Relaxed structures: Ru(0001) on YTaO4(−111) (M′-fergusonite structure)

The metal film is strained to fit the substrate, and the learned potential PET-MAD placed it. DFT then relaxed the substrate's upper half and the film's two nearest planes, with the rest of the film rigid.

The substrate's slab alone (48 O, 12 Ta and 12 Y atoms), relaxed in r2SCAN+rVV10:
72
Lattice="-3.605 6.6696 0 -10.2493 -6.6696 0 0 0 27.8778" pbc="T T F"
O -11.692 -0.645 5.5
O -4.765 -0.645 5.5
O -9.373 2.156 5.817
O -2.446 2.156 5.817
O -7.869 -0.242 5.918
O -0.942 -0.242 5.918
O -9.894 -4.074 6.27
O -6.572 2.596 6.27
Y -7.794 -4.919 6.638
O -7.524 -2.656 6.606
Ta -13.033 -1.29 6.612
Ta -6.106 -1.29 6.612
Y -4.471 1.751 6.638
O -4.202 4.014 6.606
Y -9.635 -1.751 6.705
Y -2.708 -1.751 6.705
Ta -8.015 1.455 6.784
Ta -1.087 1.455 6.784
O -11.722 -2.226 7.593
O -4.795 -2.226 7.593
O -13.073 0.295 7.666
O -9.763 0.344 7.735
O -6.146 0.295 7.666
O -2.836 0.344 7.735
O -8.089 1.886 8.756
O -1.162 1.886 8.756
O -7.825 -4.577 8.892
O -9.31 -2.197 8.924
O -4.503 2.093 8.892
O -5.988 4.472 8.924
O -6.598 -1.752 9.601
O -3.275 4.917 9.601
Ta -9.772 0.858 9.661
Ta -2.845 0.858 9.661
Y -11.433 -2.648 9.783
Y -4.506 -2.648 9.783
Y -9.631 -6.116 9.878
Y -6.309 0.554 9.878
Ta -7.974 -2.95 10.025
Ta -4.652 3.72 10.025
O -11.125 -0.346 10.116
O -4.198 -0.346 10.116
O -8.427 0.114 10.74
O -1.5 0.114 10.74
O -9.926 2.483 10.773
O -2.999 2.483 10.773
O -9.654 -3.976 10.913
O -6.332 2.693 10.913
O -7.979 -2.432 11.939
O -4.657 4.237 11.939
O -11.604 -2.398 12.001
O -4.677 -2.397 12.001
O -12.956 0.139 12.072
O -6.029 0.139 12.072
Ta -9.735 -3.55 12.888
Ta -6.413 3.12 12.888
Y -6.346 -3.844 13.032
Ta -11.641 -0.801 13.042
Ta -4.713 -0.801 13.042
Y -8.111 -0.337 12.963
Y -1.184 -0.337 12.963
Y -3.024 2.825 13.032
O -10.221 0.563 13.063
O -3.294 0.563 13.063
O -11.176 -4.689 13.408
O -7.854 1.981 13.408
O -9.878 -1.851 13.746
O -2.951 -1.851 13.746
O -8.373 -4.246 13.852
O -5.051 2.423 13.852
O -12.975 -1.443 14.163
O -6.048 -1.443 14.163

The strained film alone (60 Ru atoms), relaxed in r2SCAN+rVV10:
60
Lattice="-3.605 6.6696 0 -10.2493 -6.6696 0 0 0 27.8778" pbc="T T F"
Ru -9.288 -5.266 16.415
Ru -10.49 -3.043 16.415
Ru -7.719 -3.043 16.415
Ru -4.948 -3.043 16.415
Ru -11.692 -0.82 16.415
Ru -8.921 -0.82 16.415
Ru -6.15 -0.82 16.415
Ru -3.379 -0.82 16.415
Ru -10.123 1.403 16.415
Ru -7.352 1.403 16.415
Ru -4.581 1.403 16.415
Ru -1.81 1.403 16.415
Ru -5.783 3.626 16.415
Ru -3.012 3.626 16.415
Ru -4.213 5.85 16.415
Ru -9.107 -3.746 18.48
Ru -6.337 -3.746 18.48
Ru -10.309 -1.522 18.48
Ru -7.538 -1.522 18.48
Ru -4.767 -1.522 18.48
Ru -11.511 0.701 18.48
Ru -8.74 0.701 18.48
Ru -5.969 0.701 18.48
Ru -3.198 0.701 18.48
Ru -0.427 0.701 18.48
Ru -7.171 2.924 18.48
Ru -4.4 2.924 18.48
Ru -1.629 2.924 18.48
Ru -5.602 5.147 18.48
Ru -2.831 5.147 18.48
Ru -9.274 -5.265 20.627
Ru -10.476 -3.042 20.627
Ru -7.705 -3.042 20.627
Ru -4.934 -3.042 20.627
Ru -11.677 -0.819 20.627
Ru -8.906 -0.819 20.627
Ru -6.136 -0.819 20.627
Ru -3.365 -0.819 20.627
Ru -10.108 1.405 20.627
Ru -7.337 1.405 20.627
Ru -4.566 1.405 20.627
Ru -1.795 1.405 20.627
Ru -5.768 3.628 20.627
Ru -2.997 3.628 20.627
Ru -4.199 5.851 20.627
Ru -9.151 -3.783 22.755
Ru -6.381 -3.783 22.755
Ru -10.353 -1.56 22.755
Ru -7.582 -1.56 22.755
Ru -4.811 -1.56 22.755
Ru -11.555 0.664 22.755
Ru -8.784 0.664 22.755
Ru -6.013 0.664 22.755
Ru -3.242 0.664 22.755
Ru -0.471 0.664 22.755
Ru -7.215 2.887 22.755
Ru -4.444 2.887 22.755
Ru -1.673 2.887 22.755
Ru -5.646 5.11 22.755
Ru -2.875 5.11 22.755
